Relaxed structures: Si0.90625Ge0.09375/Si0.5625Ge0.34375Sn0.09375 on Si(001)

Each layer is strained to the substrate's lattice, and an alloy is one quasirandom cell.

Bulk Si0.5625Ge0.34375Sn0.09375, strained in its (001) plane (11 Ge, 18 Si and 3 Sn atoms), relaxed in r2SCAN+rVV10:
32
Lattice="7.682 0 0 0 7.682 0 0 0 11.4664" pbc="T T T"
Si 0.017 3.871 0.703
Sn 3.824 3.861 0.702
Si 3.878 7.658 0.685
Si 7.652 7.656 0.694
Si 5.784 0.008 2.086
Ge 1.906 7.666 2.058
Ge 5.897 3.829 2.207
Si 1.784 3.859 2.183
Ge 1.851 1.917 3.522
Si 5.823 1.865 3.519
Ge 1.852 5.767 3.579
Ge 5.815 5.819 3.577
Ge 3.869 1.909 4.817
Si 3.835 5.771 4.851
Ge 7.648 1.866 5.061
Si 7.673 5.807 5.081
Sn 3.874 3.857 6.454
Ge 7.651 3.865 6.477
Sn 3.837 7.664 6.488
Si 7.681 7.654 6.499
Ge 1.841 3.849 8.009
Si 5.849 3.854 8.014
Si 1.786 7.673 7.969
Si 5.893 7.671 7.969
Si 1.865 1.875 9.334
Si 5.823 1.905 9.31
Si 1.874 5.81 9.38
Si 5.817 5.781 9.356
Ge 3.85 1.803 10.637
Si 3.855 5.877 10.649
Ge 7.68 1.921 10.799
Si 7.677 5.766 10.793

A superlattice of the two layers (21 Ge, 71 Si and 4 Sn atoms), relaxed in r2SCAN:
96
Lattice="7.682 0 0 0 7.682 0 0 0 33.5915" pbc="T T T"
Si 3.85 3.855 0.649
Si 7.669 3.854 0.646
Si 3.841 7.664 0.65
Si 7.678 7.659 0.7
Si 1.919 3.838 1.998
Si 5.76 3.846 2.023
Si 1.931 7.681 2.018
Si 5.748 7.672 2.034
Si 1.925 1.919 3.369
Si 5.755 1.92 3.381
Si 1.923 5.759 3.365
Si 5.756 5.757 3.398
Si 0.004 1.915 4.728
Si 3.835 1.917 4.744
Si 0.012 5.763 4.736
Si 3.827 5.76 4.743
Si 0.007 0.001 6.102
Si 0.03 3.836 6.079
Si 3.811 3.841 6.09
Si 3.834 7.677 6.112
Si 1.916 0.004 7.481
Si 1.919 3.835 7.475
Ge 5.764 3.86 7.45
Si 5.767 7.662 7.459
Si 1.9 5.758 8.826
Si 5.785 5.781 8.847
Si 1.923 1.923 8.851
Ge 5.76 1.898 8.875
Si 0.032 1.929 10.238
Si 0.007 5.754 10.213
Ge 3.837 5.765 10.227
Si 3.811 1.918 10.252
Si 3.833 0.021 11.626
Si 0.01 3.846 11.605
Si 3.835 3.822 11.621
Si 0.012 7.678 11.559
Si 5.793 0.007 12.934
Si 1.923 3.845 12.991
Si 5.764 3.836 12.966
Si 1.893 7.679 12.951
Si 1.903 1.898 14.327
Si 5.786 1.907 14.32
Si 1.91 5.785 14.335
Si 5.779 5.777 14.304
Si 3.847 1.813 15.637
Si 3.857 5.871 15.64
Si 0.001 1.922 15.719
Si 7.674 5.764 15.706
Si 3.874 0.002 17.104
Si 0.016 3.848 17.079
Sn 3.828 3.842 17.14
Si 7.654 7.679 17.064
Si 5.794 0.02 18.485
Ge 1.893 7.675 18.464
Ge 5.915 3.825 18.619
Si 1.769 3.856 18.588
Ge 1.841 1.92 19.937
Si 5.83 1.865 19.935
Ge 1.844 5.769 19.982
Ge 5.821 5.826 19.978
Ge 3.867 1.91 21.229
Si 3.834 5.773 21.254
Ge 7.646 1.866 21.484
Si 7.671 5.811 21.493
Sn 3.874 3.861 22.87
Ge 7.649 3.869 22.894
Sn 3.835 7.663 22.904
Si 7.68 7.653 22.917
Ge 1.837 3.852 24.431
Si 5.852 3.857 24.436
Si 1.781 7.672 24.39
Si 5.896 7.67 24.389
Si 5.831 1.904 25.733
Si 1.855 1.874 25.757
Si 1.864 5.812 25.807
Si 5.824 5.783 25.782
Ge 3.849 1.798 27.043
Si 3.853 5.882 27.055
Ge 7.678 1.92 27.246
Si 7.675 5.768 27.241
Si 0.017 3.872 28.63
Sn 3.819 3.862 28.558
Si 3.878 7.656 28.558
Si 7.649 7.655 28.624
Si 5.751 0.006 29.995
Ge 1.934 7.663 29.962
Ge 5.859 3.831 30.099
Si 1.817 3.86 30.081
Ge 1.901 1.918 31.419
Si 5.773 1.872 31.417
Ge 1.904 5.764 31.486
Ge 5.769 5.811 31.484
Ge 3.867 1.918 32.837
Ge 7.648 1.883 32.872
Si 3.839 5.761 32.877
Si 7.676 5.787 32.905
